Relaxed point defects in Ta2Mo2O11 (R-3m)

Each is one defect in a periodic cell, named by the atoms that it adds and removes. Nearby atoms may have rearranged, and its site needn't be the most stable one. Unless it was free, the lattice is the bulk crystal's, which may come from another functional.

F in place of one O atom (FMo8O43Ta8, charge -1), loosely relaxed in r2SCAN+rVV10:
60
Lattice="-5.6391 -3.2557 8.307 0 6.5114 8.307 -5.6391 3.2557 -8.307" pbc="T T T"
Ta -5.627 3.29 -5.137
O -5.702 1.664 -4.048
O -8.42 3.199 -2.075
O -7.126 5.678 -1.862
O -4.228 5.697 -1.878
O -5.685 8.214 -1.854
O -2.855 3.309 -1.82
O -6.916 0.754 -1.638
Mo -8.444 1.621 -1.31
Mo -5.673 6.525 -1.26
Mo -2.78 1.614 -1.243
O -5.839 3.277 -0.416
O -9.083 2.002 0.356
O -5.636 6.493 0.44
O -2.871 1.557 0.451
Mo -5.589 3.279 1.271
O -4.003 4.025 1.679
O -11.259 1.41 1.827
O -5.685 1.605 1.867
O -9.686 4.172 1.861
O -6.905 4.173 2.045
O -4.229 8.78 2.035
Ta -2.802 4.869 3.076
Ta -5.645 -0.007 3.151
Ta -8.484 4.867 3.186
O -4.258 5.724 3.976
O -4.244 0.841 4.113
O -1.395 0.914 4.123
O -2.89 3.295 4.138
O -1.466 5.734 4.13
O -9.848 0.827 4.178
O -7.042 0.808 4.184
O -8.431 3.246 4.189
O -7.125 5.782 4.263
Ta -2.819 1.654 5.1
Ta -5.628 6.511 5.126
Ta -8.441 1.619 5.188
O -9.798 7.301 6.246
O -5.527 4.862 6.346
O -4.174 7.254 6.391
O -6.921 -2.433 6.494
O -4.172 2.345 6.472
O -7.118 2.444 6.495
Mo -5.606 3.232 7.056
O -5.784 0.077 7.774
O -2.752 4.849 7.889
O -8.586 5.008 7.871
O -5.574 3.371 8.751
Mo -5.112 -0.299 9.279
Mo -8.44 4.834 9.562
Mo -2.82 4.879 9.592
O -8.316 3.098 10.009
O -7.033 5.774 10.145
O -2.785 3.226 10.225
O -4.289 5.74 10.165
O -1.376 5.679 10.229
F -6.824 0.684 10.336
O -5.677 4.882 12.437
O -4.301 2.382 12.458
Ta -5.671 3.233 13.423

F in place of one O atom (FMo8O43Ta8, atomic moments summing to 0.9 μB), loosely relaxed in r2SCAN+rVV10:
60
Lattice="-5.6391 -3.2557 8.307 0 6.5114 8.307 -5.6391 3.2557 -8.307" pbc="T T T"
O -5.643 4.67 -6.476
Ta -5.637 3.284 -5.125
O -5.719 1.67 -4.027
O -8.4 3.19 -2.066
O -7.125 5.676 -1.865
O -4.224 5.694 -1.883
O -5.671 8.216 -1.865
O -2.862 3.307 -1.829
O -6.944 0.754 -1.623
Mo -8.457 1.628 -1.297
Mo -2.776 1.615 -1.257
Mo -5.669 6.527 -1.27
O -5.84 3.262 -0.413
O -2.876 1.564 0.433
O -9.067 1.987 0.377
O -5.624 6.495 0.429
Mo -5.594 3.276 1.27
O -4.005 4.024 1.68
O -5.68 1.603 1.868
O -9.694 4.176 1.851
O -6.911 4.177 2.037
O -4.238 8.787 2.04
Ta -2.813 4.878 3.056
Ta -5.638 -0.003 3.153
Ta -8.477 4.879 3.189
O -4.264 5.721 3.968
O -4.236 0.838 4.126
O -1.4 0.902 4.135
O -2.886 3.299 4.128
O -1.47 5.729 4.123
O -9.849 0.827 4.167
O -7.038 0.809 4.185
O -8.432 3.251 4.181
O -7.117 5.776 4.262
Ta -2.821 1.679 5.096
Ta -5.617 6.509 5.127
Ta -8.442 1.624 5.178
O -9.782 7.297 6.253
O -5.544 4.869 6.35
O -4.169 7.243 6.372
O -6.909 -2.429 6.487
O -4.172 2.312 6.485
O -7.111 2.441 6.492
Mo -5.602 3.229 7.046
O -5.787 0.078 7.792
O -2.752 4.854 7.893
O -8.568 5.035 7.89
O -5.593 3.358 8.737
Mo -5.127 -0.294 9.301
Mo -8.445 4.836 9.575
Mo -2.818 4.881 9.595
O -8.294 3.094 9.998
O -2.783 3.224 10.221
O -4.287 5.744 10.165
O -1.37 5.677 10.236
O -7.038 5.763 10.16
F -6.822 0.682 10.342
O -5.665 4.879 12.437
O -4.294 2.395 12.45
Ta -5.688 3.23 13.409

F in place of one O atom (FMo22O120Ta22, charge +1), loosely relaxed in r2SCAN+rVV10:
165
Lattice="-11.2782 -3.2557 8.307 -2.8195 -11.395 -8.307 11.2782 -9.7672 0" pbc="T T T"
Mo 2.812 -17.904 -7.049
Mo -0.001 -13.01 -7.046
O 1.358 -17.062 -6.448
O 4.266 -17.069 -6.441
O 7.001 -17.066 -6.442
O 0.002 -14.688 -6.438
O -4.188 -12.186 -6.44
O -1.458 -12.183 -6.444
O 1.454 -12.173 -6.447
O -2.824 -9.811 -6.437
Ta 5.628 -16.286 -5.156
Ta 2.822 -11.393 -5.153
Ta 2.822 -21.157 -5.149
Ta 0.018 -16.256 -5.144
Ta -2.822 -11.388 -5.146
O 1.402 -20.349 -4.163
O 4.225 -20.346 -4.15
O -0.033 -17.918 -4.194
O -4.231 -15.465 -4.16
O -1.414 -15.467 -4.165
O 4.229 -15.463 -4.154
O 7.047 -15.458 -4.164
O -2.82 -13.023 -4.159
O 2.819 -13.022 -4.157
O -4.232 -10.581 -4.152
O -1.409 -10.579 -4.155
O 1.415 -10.579 -4.154
O 5.641 -17.904 -4.148
O 1.412 -15.469 -4.141
O 0.002 -8.138 -4.149
O -1.406 -5.695 -4.142
Ta 0.005 -19.52 -3.165
Ta 8.442 -14.672 -3.162
Ta -2.819 -14.647 -3.161
Ta -5.64 -9.767 -3.153
Ta 0.003 -9.771 -3.162
Ta 2.831 -14.64 -3.149
O 0.007 -21.098 -1.866
O -4.272 -18.742 -1.878
O -1.367 -18.742 -1.879
O 1.364 -18.734 -1.891
O 4.272 -18.744 -1.862
O -8.468 -16.227 -1.864
O -2.819 -16.231 -1.876
O 2.828 -16.228 -1.868
O -9.834 -13.851 -1.861
O -7.099 -13.862 -1.862
O -4.188 -13.863 -1.873
O -1.45 -13.864 -1.876
O 1.458 -13.861 -1.864
O 4.195 -13.857 -1.866
O 7.103 -13.863 -1.857
O -5.64 -11.351 -1.868
O 0.003 -11.348 -1.871
O 5.649 -11.346 -1.864
O -4.272 -8.987 -1.857
O -1.362 -8.975 -1.865
O 1.369 -8.976 -1.866
O 4.279 -8.985 -1.857
O -2.821 -6.471 -1.867
O 2.824 -6.47 -1.87
O -1.445 -4.13 -1.826
Mo -0.007 -22.772 -1.271
Mo -2.819 -17.905 -1.268
Mo 2.819 -17.904 -1.266
Mo -5.64 -13.027 -1.262
Mo 0.001 -13.025 -1.265
Mo 5.648 -13.022 -1.258
Mo -2.817 -8.149 -1.259
Mo 2.823 -8.148 -1.26
Mo 0.001 -3.324 -1.221
O 0.001 -6.432 -0.474
O -2.818 -21.156 -0.434
O -11.299 -16.268 -0.44
O -5.633 -16.276 -0.432
O 0 -16.277 -0.432
O -8.465 -11.389 -0.435
O -2.799 -11.397 -0.426
O 2.806 -11.391 -0.424
O 8.478 -11.386 -0.44
O -5.645 -6.508 -0.43
O 5.635 -6.51 -0.44
O -8.452 -17.908 0.431
O -2.82 -17.906 0.431
O 2.813 -17.907 0.432
O -11.299 -13.022 0.427
O -5.631 -13.027 0.436
O -0.003 -13.026 0.434
O 5.643 -13.021 0.441
O -2.797 -8.148 0.441
O 2.801 -8.145 0.44
O 8.473 -8.142 0.424
O 0.001 -3.334 0.475
Mo -0.001 -6.439 1.223
Mo -2.821 -21.157 1.265
Mo -5.638 -16.279 1.266
Mo 0 -16.277 1.266
Mo -8.457 -11.389 1.264
Mo -2.811 -11.411 1.272
Mo 2.818 -11.405 1.274
Mo 8.455 -11.385 1.26
Mo -5.639 -6.511 1.268
O -0.002 -8.152 1.847
O -1.451 -5.634 1.826
O 1.448 -5.634 1.826
O -1.369 -20.319 1.874
O -5.645 -17.954 1.869
O -0.001 -17.951 1.876
O -7.091 -15.439 1.862
O -4.182 -15.448 1.891
O -1.452 -15.441 1.877
O 1.452 -15.438 1.877
O -8.457 -13.065 1.869
O -2.825 -13.084 1.869
O 2.827 -13.08 1.87
O -9.908 -10.552 1.873
O -6.997 -10.554 1.863
O -4.26 -10.564 1.863
O -1.347 -10.6 1.918
O 1.352 -10.595 1.917
O 4.267 -10.56 1.866
O 6.999 -10.546 1.857
O -5.629 -8.188 1.866
O 5.631 -8.184 1.867
O -7.094 -5.681 1.891
O -4.183 -5.671 1.862
O -2.826 -3.296 1.869
Ta 0.002 -9.63 3.061
Ta -2.824 -14.664 3.166
Ta 2.822 -14.659 3.165
Ta -11.279 -9.769 3.16
Ta -5.631 -9.776 3.15
Ta -2.835 -4.863 3.163
O -1.397 -13.803 4.143
O 1.397 -13.804 4.145
O -4.218 -8.956 4.141
O -7.04 -8.945 4.146
O -2.787 -6.525 4.113
O -2.786 -16.267 4.193
O -7.042 -13.838 4.151
O -4.22 -13.835 4.165
O -5.637 -11.393 4.156
F 0.004 -11.396 4.151
O 5.639 -11.395 4.15
O -9.867 -8.951 4.161
O -1.397 -8.99 4.167
O 1.399 -8.987 4.166
O -8.489 -6.499 4.189
O -7.059 -4.065 4.167
O -4.237 -4.077 4.163
Ta -5.641 -13.025 5.15
Ta -8.443 -8.158 5.144
Ta -2.822 -8.128 5.142
Ta -0.002 -13.159 5.248
Ta -5.647 -3.245 5.158
O -4.264 -12.227 6.44
O -1.35 -12.185 6.385
O 1.349 -12.188 6.388
O -2.83 -9.703 6.442
O -7.097 -7.349 6.445
O -4.185 -7.337 6.414
O 0 -14.631 6.466
O -9.826 -7.383 6.48
Mo -2.818 -11.38 7.033
Mo -5.641 -6.509 7.04

F in place of one O atom (FMo8O43Ta8, charge +1), loosely relaxed in HSE06:
60
Lattice="-5.6391 -3.2557 8.307 0 6.5114 8.307 -5.6391 3.2557 -8.307" pbc="T T T"
Ta -5.659 3.27 -5.124
O -5.636 1.631 -4.157
O -4.236 4.072 -4.155
O -9.903 0.776 -1.888
O -7.019 0.771 -1.892
O -4.267 0.801 -1.912
O -1.376 0.797 -1.912
O -2.826 3.308 -1.895
O -4.198 5.688 -1.902
O -5.64 8.196 -1.894
O -8.468 3.278 -1.848
Mo -8.46 1.553 -1.278
Mo -2.821 1.635 -1.316
Mo -5.635 6.527 -1.318
O -5.659 3.258 -0.363
O -8.459 1.517 0.395
O -2.822 1.633 0.36
O -5.627 6.51 0.359
Mo -5.645 3.246 1.314
O -5.637 1.579 1.894
O -7.08 4.085 1.901
O -4.177 4.055 1.929
Ta -2.823 5.016 3.039
Ta -5.621 0.009 3.181
Ta -8.461 4.891 3.178
F -2.817 3.257 4.146
O -7.041 5.704 4.148
O -4.214 5.669 4.146
O -1.426 5.672 4.142
O -5.641 -1.625 4.152
O -7.041 0.815 4.154
O -4.213 0.843 4.162
O -1.425 0.843 4.163
O -8.459 3.26 4.153
Ta -8.457 1.628 5.126
Ta -5.622 6.509 5.12
Ta -2.822 1.502 5.265
O -7.083 2.436 6.406
O -4.179 2.464 6.37
O -1.461 2.465 6.37
O -5.654 4.941 6.415
Mo -5.644 3.273 6.99
O -5.626 0.008 7.943
O -2.819 4.886 7.944
O -8.462 4.999 7.909
O -5.652 3.258 8.666
Mo -5.636 -0.006 9.62
Mo -2.819 4.883 9.62
Mo -8.461 4.967 9.582
O -5.632 -1.674 10.198
O -7.099 0.809 10.234
O -4.195 0.827 10.204
O -8.456 3.245 10.158
O -2.814 3.21 10.197
O -7.015 5.746 10.192
O -4.264 5.72 10.217
O -1.372 5.717 10.216
O -9.901 5.752 10.191
O -4.236 2.448 12.459
Ta -5.661 3.25 13.429

F in place of one O atom (FMo8O43Ta8, atomic moments summing to 0.9 μB), loosely relaxed in HSE06:
60
Lattice="-5.6391 -3.2557 8.307 0 6.5114 8.307 -5.6391 3.2557 -8.307" pbc="T T T"
Ta -5.662 3.273 -5.131
O -9.963 0.756 -1.9
O -6.991 0.827 -1.945
O -4.261 0.798 -1.9
O -1.395 0.796 -1.925
O -8.425 3.244 -1.863
O -2.831 3.309 -1.913
O -4.2 5.689 -1.914
O -5.647 8.178 -1.905
Mo -2.824 1.639 -1.318
Mo -5.637 6.52 -1.319
Mo -8.509 1.503 -1.16
O -5.593 3.292 -0.37
O -2.813 1.631 0.36
O -5.627 6.519 0.36
O -8.342 1.6 0.508
Mo -5.64 3.247 1.306
O -5.619 1.572 1.878
O -7.081 4.092 1.878
O -4.196 4.047 1.953
Ta -2.861 5.019 3.118
Ta -5.61 0.016 3.173
Ta -8.462 4.889 3.154
O -9.867 0.83 4.135
O -7.032 0.828 4.146
O -8.454 3.264 4.141
O -7.057 5.707 4.128
O -5.611 8.148 4.11
O -4.213 0.819 4.164
O -1.414 0.823 4.16
F -2.826 3.248 4.156
O -4.226 5.708 4.157
O -1.435 5.664 4.168
Ta -8.455 1.63 5.118
Ta -5.707 6.555 5.179
Ta -2.816 1.444 5.312
O -7.101 2.436 6.415
O -4.194 2.441 6.38
O -1.466 2.463 6.383
O -5.632 4.913 6.383
Mo -5.646 3.262 6.99
O -5.671 0.024 7.938
O -2.817 4.891 7.922
O -8.451 5.009 7.906
O -5.637 3.285 8.67
Mo -5.663 0.011 9.62
Mo -8.453 4.948 9.586
Mo -2.813 4.889 9.598
O -5.639 -1.66 10.188
O -7.106 0.819 10.246
O -4.205 0.84 10.187
O -8.466 3.24 10.174
O -2.811 3.218 10.177
O -7.011 5.737 10.195
O -4.256 5.721 10.204
O -1.366 5.723 10.184
O -9.884 5.755 10.177
O -4.242 2.443 12.436
O -5.655 4.881 12.434
Ta -5.639 3.263 13.433

One interstitial H atom (HMo8O44Ta8, charge -1), loosely relaxed in r2SCAN+rVV10:
61
Lattice="-5.6391 -3.2557 8.307 0 6.5114 8.307 -5.6391 3.2557 -8.307" pbc="T T T"
Ta -5.635 3.263 -5.133
O -5.692 1.667 -4.087
O -7.048 4.015 -4.093
O -4.227 4.073 -4.134
O -1.378 0.769 -1.882
O -2.835 3.291 -1.854
O -5.645 8.172 -1.903
O -7.033 0.77 -1.778
O -4.29 0.794 -1.818
O -8.497 3.296 -1.785
O -4.207 5.641 -1.837
O -7.102 5.66 -1.827
Mo -8.557 1.574 -1.289
Mo -2.811 1.611 -1.248
Mo -5.648 6.515 -1.25
O -5.765 3.217 -0.297
O -8.742 1.47 0.4
O -2.779 1.58 0.452
O -5.666 6.565 0.451
O -3.868 4.255 1.288
Mo -5.484 3.345 1.378
O -7.002 -0.677 1.789
O -9.72 4.043 1.79
O -5.481 1.66 1.985
O -6.944 4.177 2.013
Ta -3.118 4.714 3.076
Ta -5.655 -0.009 3.166
Ta -8.47 4.877 3.169
H -4.736 3.797 3.259
O -2.75 3.144 4.119
O -4.29 5.831 4.121
O -4.233 0.704 4.232
O -7.057 0.826 4.163
O -8.48 3.262 4.189
O -1.6 5.594 4.194
O -7.15 5.762 4.239
Ta -8.461 1.626 5.175
Ta -2.818 1.574 5.182
Ta -5.682 6.548 5.183
O -4.196 2.427 6.435
O -5.638 4.924 6.433
O -7.1 2.415 6.465
Mo -5.641 3.257 7.052
O -5.752 0.019 7.911
O -8.51 4.784 7.908
O -2.813 4.889 7.879
O -5.613 3.275 8.754
Mo -5.632 0.018 9.612
Mo -8.449 4.883 9.609
Mo -2.817 4.883 9.581
O -5.673 -1.663 10.236
O -2.805 3.206 10.176
O -9.925 5.69 10.232
O -4.268 5.719 10.187
O -1.372 5.722 10.197
O -7.002 0.877 10.301
O -8.394 3.264 10.293
O -4.361 2.369 12.332
O -5.789 4.825 12.355
Ta -5.816 3.152 13.316
O -4.281 4.038 14.527

One interstitial H atom (HMo22O121Ta22, charge +1), relaxed in r2SCAN+rVV10:
166
Lattice="-11.2782 -3.2557 8.307 -2.8195 -11.395 -8.307 11.2782 -9.7672 0" pbc="T T T"
Mo 2.811 -17.933 -7.029
Mo 0 -13.053 -7.038
O 7.011 -17.078 -6.457
O -0.047 -14.748 -6.479
O 1.353 -17.104 -6.422
O 4.26 -17.106 -6.388
O -4.199 -12.187 -6.445
O -1.449 -12.195 -6.448
O 1.45 -12.242 -6.389
O -2.819 -9.816 -6.439
Ta 5.644 -16.29 -5.156
Ta -2.821 -11.412 -5.155
Ta 2.835 -11.397 -5.153
Ta 2.817 -21.163 -5.126
Ta 0.031 -16.257 -5.117
O 7.068 -15.361 -4.25
O 4.235 -20.315 -4.169
O 1.432 -15.389 -4.192
O -2.825 -13.03 -4.155
O -4.221 -10.582 -4.152
O -1.402 -10.597 -4.168
O 1.432 -10.57 -4.162
O -0.011 -8.142 -4.17
O 1.412 -20.312 -4.146
O 5.717 -17.875 -4.106
O 0.074 -17.846 -4.059
O -4.251 -15.452 -4.123
O -1.403 -15.455 -4.146
O 4.263 -15.458 -4.133
O -8.495 -12.991 -4.081
O 2.888 -12.993 -4.104
Ta 8.462 -14.666 -3.175
Ta -5.625 -9.772 -3.151
Ta 0.003 -9.779 -3.179
Ta 0.022 -19.504 -3.128
Ta -2.814 -14.654 -3.145
Ta 2.853 -14.636 -3.141
O -0.095 -21.203 -1.985
O -2.864 -6.515 -1.95
O 4.267 -18.749 -1.871
O -8.414 -16.277 -1.897
O 2.776 -16.272 -1.919
O -2.807 -16.244 -1.875
O -1.445 -13.857 -1.862
O 1.465 -13.876 -1.854
O 7.096 -13.895 -1.874
O -5.648 -11.369 -1.884
O 0.023 -11.358 -1.894
O 5.625 -11.392 -1.906
O -1.359 -8.985 -1.878
O 1.36 -8.968 -1.879
O 2.871 -6.507 -1.926
O -4.268 -18.765 -1.837
O -1.366 -18.77 -1.821
O 1.353 -18.819 -1.768
O -9.813 -13.896 -1.784
O -7.081 -13.897 -1.846
O -4.161 -13.851 -1.838
O 4.184 -13.903 -1.8
O -4.279 -9.038 -1.807
O 4.273 -9.047 -1.818
O -1.454 -4.2 -1.79
Mo 5.656 -13.051 -1.252
Mo -5.636 -13.038 -1.253
Mo 0.014 -13.026 -1.26
Mo -2.819 -8.168 -1.271
Mo 2.825 -8.168 -1.266
Mo 0.002 -3.355 -1.251
Mo -2.819 -17.911 -1.242
Mo 2.818 -17.922 -1.25
Mo -11.292 -13.059 -1.238
O -2.821 -21.207 -0.466
O -11.256 -16.273 -0.43
O -5.562 -16.24 -0.416
O -0.003 -16.245 -0.425
O -8.449 -11.396 -0.439
O 8.43 -11.401 -0.426
O 2.714 -11.333 -0.364
O -5.688 -6.46 -0.406
O 5.646 -6.52 -0.422
O -0.002 -6.34 -0.411
O -2.668 -11.295 -0.343
O -8.51 -17.905 0.447
O 2.87 -17.854 0.446
O -5.633 -13.016 0.445
O 0.013 -13.014 0.44
O 5.691 -13.014 0.447
O -2.769 -8.101 0.426
O 2.781 -8.134 0.434
O 8.426 -8.083 0.447
O 0.002 -3.228 0.44
O -2.824 -17.889 0.457
O -11.278 -12.934 0.455
Mo -2.818 -21.175 1.242
Mo -5.628 -16.306 1.28
Mo 0.011 -16.281 1.274
Mo -2.789 -11.456 1.341
Mo -8.445 -11.411 1.259
Mo 2.805 -11.437 1.328
Mo -5.633 -6.531 1.291
Mo -0.005 -6.511 1.275
Mo -2.829 -1.65 1.273
O -0.013 -8.29 1.701
O -1.371 -20.322 1.842
O -5.697 -18.003 1.803
O 0.021 -17.971 1.837
O -2.887 -13.174 1.765
O -8.466 -13.098 1.841
O 2.897 -13.143 1.807
O -5.584 -8.232 1.815
O -7.086 -15.458 1.854
O -1.432 -15.455 1.923
O 1.464 -15.45 1.89
O -9.889 -10.559 1.869
O -6.985 -10.59 1.876
O -4.243 -10.603 1.924
O 4.253 -10.578 1.908
O 6.997 -10.602 1.916
O 5.622 -8.224 1.85
O -4.171 -5.699 1.88
O -2.784 -3.336 1.852
O -4.178 -15.535 1.999
O 1.435 -5.752 1.959
O -7.07 -5.735 2.003
O -1.433 -5.73 1.96
O 1.35 -10.716 2.099
O -1.348 -10.767 2.166
Ta -11.274 -9.777 3.137
Ta 0.002 -9.616 3.108
Ta -2.815 -14.656 3.184
Ta 2.814 -14.653 3.188
Ta -5.629 -9.771 3.16
Ta -2.85 -4.863 3.201
O -1.4 -18.7 4.127
O -7.024 -13.806 4.114
O 1.386 -13.664 4.066
O -1.404 -13.62 4.056
O -9.875 -8.951 4.149
O -7.059 -8.873 4.075
O -1.399 -8.799 4.095
O 1.389 -8.793 4.106
O -4.266 -4.011 4.121
O -4.202 -13.792 4.164
O -5.665 -11.351 4.226
O -4.239 -8.925 4.161
O -2.9 -6.459 4.242
O -7.094 -4.042 4.209
O -2.693 -16.191 4.286
O -8.58 -6.449 4.259
O 0.039 -11.103 4.631
Ta -8.457 -8.157 5.137
Ta -0.01 -13.113 5.209
Ta -5.641 -13.022 5.161
Ta -2.839 -8.12 5.176
Ta -5.661 -3.244 5.188
H 0.162 -10.603 5.461
O -0.012 -14.732 6.279
O -2.738 -9.798 6.335
O -7.077 -7.373 6.421
O -4.277 -12.264 6.476
O -1.366 -12.346 6.549
O 1.365 -12.347 6.55
O -9.808 -7.44 6.518
O -4.166 -7.421 6.535
Mo -2.815 -11.433 7.058
Mo -5.636 -6.543 7.057

One interstitial H atom (HMo8O44Ta8, charge +1), loosely relaxed in HSE06:
61
Lattice="-5.6391 -3.2557 8.307 0 6.5114 8.307 -5.6391 3.2557 -8.307" pbc="T T T"
Ta -5.665 3.274 -5.133
O -4.25 4.086 -4.16
O -5.79 1.72 -4.061
O -8.497 3.115 -2.144
O -4.258 0.797 -1.936
O -1.374 0.779 -1.916
O -2.813 3.303 -1.925
O -4.179 5.693 -1.906
O -7.096 5.509 -1.794
Mo -8.468 1.499 -1.333
Mo -2.815 1.633 -1.335
Mo -5.659 6.466 -1.343
O -5.479 3.364 -0.296
O -2.826 1.619 0.342
O -8.463 1.723 0.322
O -5.585 6.644 0.322
Mo -5.623 3.176 1.361
O -5.761 1.456 1.744
O -11.165 1.505 1.788
O -7.04 4.073 1.913
O -4.233 8.86 2.024
O -1.44 3.926 2.087
O -4.166 3.816 2.183
Ta -2.822 4.999 3.054
Ta -5.616 0.007 3.17
Ta -8.458 4.885 3.151
O -4.229 1.046 4.022
O -1.432 1.007 4.034
O -4.226 5.886 3.993
O -7.035 0.835 4.124
O -8.468 3.267 4.141
O -7.062 5.723 4.134
O -5.483 -1.53 4.273
O -2.778 3.564 4.607
Ta -8.456 1.628 5.11
Ta -5.634 6.526 5.098
Ta -2.831 1.53 5.193
H -2.594 4.067 5.429
O -5.509 4.847 6.24
O -0.184 4.806 6.199
O -7.082 2.441 6.383
O -4.183 2.275 6.512
O -9.922 7.128 6.5
O -6.993 7.184 6.496
Mo -5.616 3.23 6.965
O -2.825 4.869 7.903
O -5.738 0.057 7.968
O -8.442 5.117 7.978
O -5.701 3.362 8.634
Mo -5.628 -0.049 9.635
Mo -8.46 4.838 9.625
Mo -2.808 4.876 9.587
O -8.485 3.048 9.933
O -4.188 0.827 10.172
O -2.797 3.205 10.158
O -4.244 5.705 10.218
O -1.363 5.713 10.184
O -7.025 5.547 10.354
O -7.084 2.639 12.32
O -4.242 2.46 12.414
Ta -5.643 3.267 13.409

One interstitial H atom (HMo8O44Ta8, atomic moments summing to 0.9 μB), loosely relaxed in HSE06:
61
Lattice="-5.6391 -3.2557 8.307 0 6.5114 8.307 -5.6391 3.2557 -8.307" pbc="T T T"
Ta -5.564 3.212 -5.206
O -5.764 1.689 -4.063
O -8.493 3.132 -2.138
O -4.27 0.792 -1.893
O -1.384 0.771 -1.897
O -2.815 3.288 -1.916
O -4.18 5.679 -1.878
O -7.081 5.52 -1.813
Mo -8.477 1.527 -1.333
Mo -2.821 1.625 -1.312
Mo -5.664 6.468 -1.334
O -5.5 3.359 -0.307
O -8.464 1.728 0.33
O -5.651 6.609 0.335
O -2.827 1.628 0.365
Mo -5.622 3.186 1.356
O -5.742 1.474 1.749
O -2.908 6.342 1.67
O -11.188 1.534 1.809
O -7.039 4.069 1.933
O -4.256 8.854 2.006
O -4.161 3.836 2.148
O -1.425 3.947 2.081
Ta -2.825 5.051 3.009
Ta -5.631 0 3.171
Ta -8.459 4.886 3.161
O -1.41 0.946 4.025
O -4.211 1.054 3.992
O -4.226 5.849 4.051
O -9.867 0.821 4.158
O -7.019 0.86 4.151
O -8.484 3.27 4.157
O -7.065 5.711 4.152
O -5.477 -1.519 4.298
O -2.754 3.539 4.57
Ta -2.783 1.533 5.114
Ta -8.456 1.632 5.133
Ta -5.632 6.523 5.114
H -2.64 4.043 5.399
O -0.174 4.817 6.218
O -5.526 4.837 6.276
O -7.086 2.429 6.409
O -4.183 2.284 6.483
O -9.933 7.159 6.506
O -7.01 7.199 6.495
Mo -5.603 3.212 6.975
O -8.551 5.046 7.838
O -2.838 4.872 7.902
O -5.749 0.048 7.96
O -5.672 3.334 8.653
Mo -8.399 4.893 9.502
Mo -5.625 -0.032 9.632
Mo -2.809 4.87 9.588
O -4.174 0.834 10.17
O -2.789 3.201 10.171
O -4.234 5.699 10.231
O -1.373 5.714 10.169
O -6.987 5.601 10.37
O -7.075 2.661 12.323
O -4.243 2.466 12.423
Ta -5.651 3.268 13.418

One interstitial H atom (HMo8O44Ta8, charge -1), loosely relaxed in HSE06:
61
Lattice="-5.6391 -3.2557 8.307 0 6.5114 8.307 -5.6391 3.2557 -8.307" pbc="T T T"
Ta -5.635 3.262 -5.126
O -5.691 1.664 -4.09
O -7.05 4.016 -4.096
O -4.227 4.073 -4.136
O -1.387 0.777 -1.912
O -2.836 3.282 -1.885
O -4.217 5.648 -1.868
O -7.096 5.665 -1.854
O -5.645 8.165 -1.928
O -7.039 0.776 -1.804
O -4.282 0.795 -1.848
O -8.494 3.287 -1.811
Mo -8.554 1.575 -1.326
Mo -2.815 1.61 -1.293
Mo -5.652 6.516 -1.294
O -5.764 3.215 -0.231
O -8.738 1.471 0.341
O -2.783 1.581 0.385
O -5.668 6.566 0.384
O -3.879 4.253 1.321
Mo -5.483 3.346 1.421
O -7.01 -0.682 1.816
O -9.73 4.04 1.818
O -5.482 1.671 2.013
O -6.934 4.172 2.041
Ta -3.115 4.716 3.082
Ta -5.655 -0.008 3.174
Ta -8.471 4.877 3.178
H -4.732 3.798 3.294
O -2.756 3.145 4.12
O -4.294 5.823 4.12
O -4.234 0.707 4.23
O -7.057 0.826 4.163
O -8.478 3.261 4.187
O -1.593 5.598 4.192
O -7.148 5.759 4.236
Ta -8.462 1.627 5.165
Ta -2.819 1.573 5.173
Ta -5.685 6.547 5.175
O -7.094 2.418 6.439
O -4.206 2.43 6.407
O -5.639 4.914 6.406
Mo -5.642 3.257 7.011
O -2.815 4.89 7.941
O -5.754 0.019 7.974
O -8.509 4.78 7.971
O -5.613 3.274 8.689
Mo -8.447 4.882 9.649
Mo -2.818 4.883 9.621
Mo -5.632 0.018 9.652
O -2.805 3.216 10.203
O -4.259 5.716 10.214
O -1.378 5.718 10.22
O -5.672 -1.656 10.26
O -6.997 0.868 10.324
O -8.397 3.272 10.314
O -9.914 5.685 10.26
O -4.355 2.37 12.337
O -5.786 4.83 12.358
Ta -5.813 3.154 13.307
O -4.271 4.044 14.509

One O vacancy (Mo8O43Ta8, charge +2), loosely relaxed in r2SCAN+rVV10:
59
Lattice="-5.6391 -3.2557 8.307 0 6.5114 8.307 -5.6391 3.2557 -8.307" pbc="T T T"
Ta -5.569 3.197 -5.069
O -6.972 4.103 -4.144
O -5.469 1.699 -3.92
O -2.892 3.156 -2.173
O -1.413 0.821 -1.973
O -8.41 3.294 -1.852
O -7.01 0.744 -1.815
O -9.933 0.8 -1.819
O -7.044 5.684 -1.835
O -4.26 0.686 -1.602
Mo -2.798 1.641 -1.369
Mo -5.567 6.517 -1.303
Mo -8.458 1.636 -1.22
O -5.345 3.225 -0.417
O -2.443 1.996 0.422
O -5.539 6.498 0.395
O -8.422 1.668 0.468
Mo -5.545 3.264 1.269
O -11.226 1.501 1.835
O -5.535 1.587 1.834
O -7.097 4.084 1.758
O -4.139 4.084 1.991
O -7.004 8.825 2.056
Ta -8.196 5.036 3.101
Ta -5.586 0.002 3.164
Ta -2.785 4.95 3.282
O -9.789 0.914 4.028
O -8.384 3.363 4.03
O -9.776 5.7 4.001
O -4.141 0.818 4.114
O -6.959 0.898 4.122
O -6.917 5.883 4.051
O -5.55 -1.603 4.181
O -2.77 3.286 4.218
O -4.136 5.787 4.293
Ta -8.412 1.758 5.011
Ta -2.768 1.631 5.156
Ta -5.57 6.541 5.314
O -9.783 2.391 6.347
O -5.724 4.829 6.328
O -4.184 2.377 6.444
O -11.21 4.949 6.392
O -7.125 2.272 6.493
Mo -5.662 3.172 7.03
O -8.424 4.862 7.912
O -2.665 5.093 7.897
O -5.537 0.105 8.043
O -5.611 3.299 8.713
Mo -6.461 -0.472 9.336
Mo -8.42 4.842 9.608
Mo -2.786 4.841 9.567
O -2.914 3.062 9.954
O -4.211 5.714 10.149
O -8.394 3.147 10.189
O -9.9 5.637 10.225
O -6.98 5.711 10.22
O -6.898 0.857 10.384
O -6.98 2.494 12.5
Ta -5.467 3.221 13.382
